Relaxed surfaces of Ni5CuZn2N (P4/mmm)

Miller indices refer to the conventional cell with roughly a = 5.1 Å, c = 3.7 Å. A slab's termination, or an adsorbate's site, needn't be the most stable one. Unless it was free, the lattice is the bulk crystal's, which may come from another functional.

A (001) slab (3 Cu, 3 N, 15 Ni and 6 Zn atoms), relaxed in r2SCAN with the first 14 atoms held:
27
Lattice="5.1039 0 0 0 5.1039 0 0 0 23.3592" pbc="T T F"
N 0 0 5.723
Ni 1.302 1.302 5.902
Ni 3.802 1.302 5.902
Ni 1.302 3.802 5.902
Ni 3.802 3.802 5.902
Ni 0 0 7.65
Zn 2.552 0 7.653
Zn 0 2.552 7.653
Cu 2.552 2.552 7.667
N 0 0 9.508
Ni 1.313 1.313 9.508
Ni 3.791 1.313 9.508
Ni 1.313 3.791 9.508
Ni 3.791 3.791 9.508
Zn 2.552 0 11.339
Zn 0 2.552 11.339
Cu 2.552 2.552 11.34
Ni 0 0 11.365
N 0 0 13.222
Ni 1.309 1.309 13.187
Ni 3.795 1.309 13.187
Ni 1.309 3.795 13.187
Ni 3.795 3.795 13.187
Cu 2.552 2.552 14.91
Ni 0 0 15.018
Zn 2.552 0 15.027
Zn 0 2.552 15.027

A (001) slab with N added as an adsorbate (6 Cu, 7 N, 30 Ni and 12 Zn atoms), relaxed in r2SCAN with the first 26 atoms held:
55
Lattice="5.1039 5.1039 0 -5.1039 5.1039 0 0 0 23.3592" pbc="T T F"
Ni 0 0 5.843
Zn 0 2.552 5.829
Zn -2.552 5.104 5.829
Ni 0 5.104 5.843
Zn 2.552 5.104 5.829
Zn 0 7.656 5.829
Cu -2.552 2.552 5.948
Cu 2.552 2.552 5.948
N 0 0 7.642
N 0 5.104 7.642
Ni -1.308 1.308 7.669
Ni 1.308 1.308 7.669
Ni -3.796 3.796 7.669
Ni -1.308 3.796 7.669
Ni 1.308 3.796 7.669
Ni 3.796 3.796 7.669
Ni -1.308 6.412 7.669
Ni 1.308 6.412 7.669
Ni 0 0 9.508
Cu -2.552 2.552 9.508
Zn 0 2.552 9.508
Cu 2.552 2.552 9.508
Zn -2.552 5.104 9.508
Ni 0 5.104 9.508
Zn 2.552 5.104 9.508
Zn 0 7.656 9.508
Ni 1.31 1.31 11.34
Ni 1.31 3.794 11.34
Ni 3.794 3.794 11.34
Ni -1.31 6.414 11.34
N 0 0 11.377
Ni -1.306 1.306 11.35
Ni -3.798 3.798 11.35
Ni -1.306 3.798 11.35
N 0 5.104 11.377
Ni 1.306 6.41 11.35
Cu -2.552 2.552 13.119
Ni 0 0 13.229
Zn 0.017 2.552 13.205
Cu 2.552 2.552 13.184
Zn -2.552 5.121 13.205
Ni 0 5.104 13.229
Zn 2.552 5.087 13.205
Zn -0.017 7.656 13.205
Ni -1.279 1.279 15.039
Ni 1.31 1.31 14.963
Ni -3.825 3.825 15.039
Ni -1.279 3.825 15.039
Ni 1.31 3.793 14.963
Ni 3.793 3.793 14.963
Ni -1.31 6.414 14.963
Ni 1.279 6.383 15.039
N 0 0 15.16
N 0 5.104 15.16
N -2.552 2.552 15.28

A (001) slab with O added as an adsorbate (6 Cu, 6 N, 30 Ni, 1 O and 12 Zn atoms), relaxed in r2SCAN with the first 26 atoms held:
55
Lattice="5.1039 5.1039 0 -5.1039 5.1039 0 0 0 23.3592" pbc="T T F"
Ni 0 0 5.843
Zn 0 2.552 5.829
Zn -2.552 5.104 5.829
Ni 0 5.104 5.843
Zn 2.552 5.104 5.829
Zn 0 7.656 5.829
Cu -2.552 2.552 5.948
Cu 2.552 2.552 5.948
N 0 0 7.642
N 0 5.104 7.642
Ni -1.308 1.308 7.669
Ni 1.308 1.308 7.669
Ni -3.796 3.796 7.669
Ni -1.308 3.796 7.669
Ni 1.308 3.796 7.669
Ni 3.796 3.796 7.669
Ni -1.308 6.412 7.669
Ni 1.308 6.412 7.669
Ni 0 0 9.508
Cu -2.552 2.552 9.508
Zn 0 2.552 9.508
Cu 2.552 2.552 9.508
Zn -2.552 5.104 9.508
Ni 0 5.104 9.508
Zn 2.552 5.104 9.508
Zn 0 7.656 9.508
Ni -1.311 1.31 11.346
Ni 1.304 1.304 11.345
Ni -3.794 3.793 11.346
Ni -1.31 3.794 11.345
Ni 1.304 3.799 11.344
Ni 3.799 3.799 11.344
Ni -1.305 6.408 11.344
Ni 1.31 6.414 11.346
N 0 0 11.375
N 0 5.104 11.375
Cu 2.551 2.551 13.081
Ni 0.001 0.001 13.229
Zn 0 2.552 13.212
Zn -2.552 5.104 13.212
Ni 0 5.104 13.229
Zn 2.552 5.102 13.212
Zn -0.002 7.656 13.212
Cu 2.551 7.655 13.185
Ni 1.29 1.29 15.044
Ni -1.307 3.797 14.958
Ni 1.29 3.812 15.043
Ni 3.813 3.813 15.042
Ni -1.291 6.394 15.043
Ni 1.307 6.411 14.959
Ni 3.796 6.41 14.959
Ni 1.306 8.9 14.959
N 0 5.104 15.136
N 5.103 5.103 15.137
O 2.552 2.552 15.705

A (001) slab (6 Cu, 6 N, 30 Ni and 12 Zn atoms), relaxed in HSE06+D4 with the first 26 atoms held:
54
Lattice="5.1039 5.1039 0 -5.1039 5.1039 0 0 0 23.3592" pbc="T T F"
Ni 0 0 5.843
Zn 0 2.552 5.829
Zn -2.552 5.104 5.829
Ni 0 5.104 5.843
Zn 2.552 5.104 5.829
Zn 0 7.656 5.829
Cu -2.552 2.552 5.948
Cu 2.552 2.552 5.948
N 0 0 7.642
N 0 5.104 7.642
Ni -1.308 1.308 7.669
Ni 1.308 1.308 7.669
Ni -3.796 3.796 7.669
Ni -1.308 3.796 7.669
Ni 1.308 3.796 7.669
Ni 3.796 3.796 7.669
Ni -1.308 6.412 7.669
Ni 1.308 6.412 7.669
Ni 0 0 9.508
Cu -2.552 2.552 9.508
Zn 0 2.552 9.508
Cu 2.552 2.552 9.508
Zn -2.552 5.104 9.508
Ni 0 5.104 9.508
Zn 2.552 5.104 9.508
Zn 0 7.656 9.508
Ni -1.301 1.301 11.323
Ni 1.301 1.301 11.323
Ni -3.803 3.803 11.323
Ni -1.301 3.803 11.323
Ni 1.301 3.803 11.323
Ni 3.803 3.803 11.323
Ni -1.301 6.404 11.323
Ni 1.301 6.404 11.323
N 0 0 11.351
N 0 5.104 11.351
Cu -2.552 2.552 13.147
Cu 2.552 2.552 13.147
Ni 0 0 13.196
Zn 0 2.552 13.171
Zn -2.552 5.104 13.171
Ni 0 5.104 13.196
Zn 2.552 5.104 13.171
Zn 0 7.656 13.171
N 0 0 15.034
Ni -1.301 1.301 14.955
Ni 1.301 1.301 14.955
Ni -3.803 3.803 14.955
Ni -1.301 3.803 14.955
Ni 1.301 3.803 14.955
Ni 3.803 3.803 14.955
N 0 5.104 15.034
Ni -1.301 6.404 14.955
Ni 1.301 6.404 14.955

A (001) slab with N added as an adsorbate (6 Cu, 7 N, 30 Ni and 12 Zn atoms), relaxed in HSE06+D4 with the first 26 atoms held:
55
Lattice="5.1039 5.1039 0 -5.1039 5.1039 0 0 0 23.3592" pbc="T T F"
Ni 0 0 5.843
Zn 0 2.552 5.829
Zn -2.552 5.104 5.829
Ni 0 5.104 5.843
Zn 2.552 5.104 5.829
Zn 0 7.656 5.829
Cu -2.552 2.552 5.948
Cu 2.552 2.552 5.948
N 0 0 7.642
N 0 5.104 7.642
Ni -1.308 1.308 7.669
Ni 1.308 1.308 7.669
Ni -3.796 3.796 7.669
Ni -1.308 3.796 7.669
Ni 1.308 3.796 7.669
Ni 3.796 3.796 7.669
Ni -1.308 6.412 7.669
Ni 1.308 6.412 7.669
Ni 0 0 9.508
Cu -2.552 2.552 9.508
Zn 0 2.552 9.508
Cu 2.552 2.552 9.508
Zn -2.552 5.104 9.508
Ni 0 5.104 9.508
Zn 2.552 5.104 9.508
Zn 0 7.656 9.508
Ni -1.295 1.295 11.328
Ni 1.302 1.302 11.327
Ni -3.809 3.809 11.328
Ni -1.295 3.809 11.328
Ni 1.302 3.802 11.327
Ni 3.802 3.802 11.327
Ni -1.302 6.406 11.327
Ni 1.295 6.399 11.328
N 0 0 11.353
N 0 5.104 11.353
Cu -2.552 2.552 13.065
Ni 0 0 13.198
Zn 0.025 2.552 13.172
Cu 2.552 2.552 13.161
Zn -2.552 5.129 13.172
Ni 0 5.104 13.198
Zn 2.552 5.079 13.172
Zn -0.025 7.656 13.172
Ni -1.279 1.279 15.008
Ni 1.3 1.3 14.978
Ni -3.825 3.825 15.008
Ni -1.279 3.825 15.008
Ni 1.3 3.804 14.978
Ni 3.804 3.804 14.978
Ni -1.3 6.404 14.978
Ni 1.279 6.383 15.008
N 0 0 15.054
N 0 5.104 15.054
N -2.552 2.552 15.155

A (001) slab with O added as an adsorbate (6 Cu, 6 N, 30 Ni, 1 O and 12 Zn atoms), relaxed in HSE06+D4 with the first 26 atoms held:
55
Lattice="5.1039 5.1039 0 -5.1039 5.1039 0 0 0 23.3592" pbc="T T F"
Ni 0 0 5.843
Zn 0 2.552 5.829
Zn -2.552 5.104 5.829
Ni 0 5.104 5.843
Zn 2.552 5.104 5.829
Zn 0 7.656 5.829
Cu -2.552 2.552 5.948
Cu 2.552 2.552 5.948
N 0 0 7.642
N 0 5.104 7.642
Ni -1.308 1.308 7.669
Ni 1.308 1.308 7.669
Ni -3.796 3.796 7.669
Ni -1.308 3.796 7.669
Ni 1.308 3.796 7.669
Ni 3.796 3.796 7.669
Ni -1.308 6.412 7.669
Ni 1.308 6.412 7.669
Ni 0 0 9.508
Cu -2.552 2.552 9.508
Zn 0 2.552 9.508
Cu 2.552 2.552 9.508
Zn -2.552 5.104 9.508
Ni 0 5.104 9.508
Zn 2.552 5.104 9.508
Zn 0 7.656 9.508
N 0 0 11.347
Ni -1.302 1.302 11.33
Ni 1.296 1.296 11.332
Ni -3.802 3.802 11.33
Ni -1.301 3.802 11.33
Ni 1.296 3.808 11.332
Ni 3.808 3.808 11.331
N 0 5.104 11.347
Ni -1.296 6.4 11.332
Ni 1.302 6.406 11.33
Cu 2.552 2.552 13.069
Ni 0 0 13.189
Cu -2.552 2.552 13.152
Zn -0.001 2.552 13.186
Zn -2.552 5.103 13.186
Ni 0 5.104 13.189
Zn 2.552 5.105 13.185
Zn 0.001 7.656 13.185
N 0 0 15.028
Ni -1.299 1.299 14.963
Ni -3.805 3.805 14.963
Ni -1.299 3.805 14.964
N 0 5.104 15.028
Ni 1.299 6.403 14.963
Ni 1.278 1.278 15.059
Ni 1.279 3.827 15.061
Ni 3.826 3.826 15.062
Ni -1.277 6.383 15.061
O 2.551 2.551 15.57
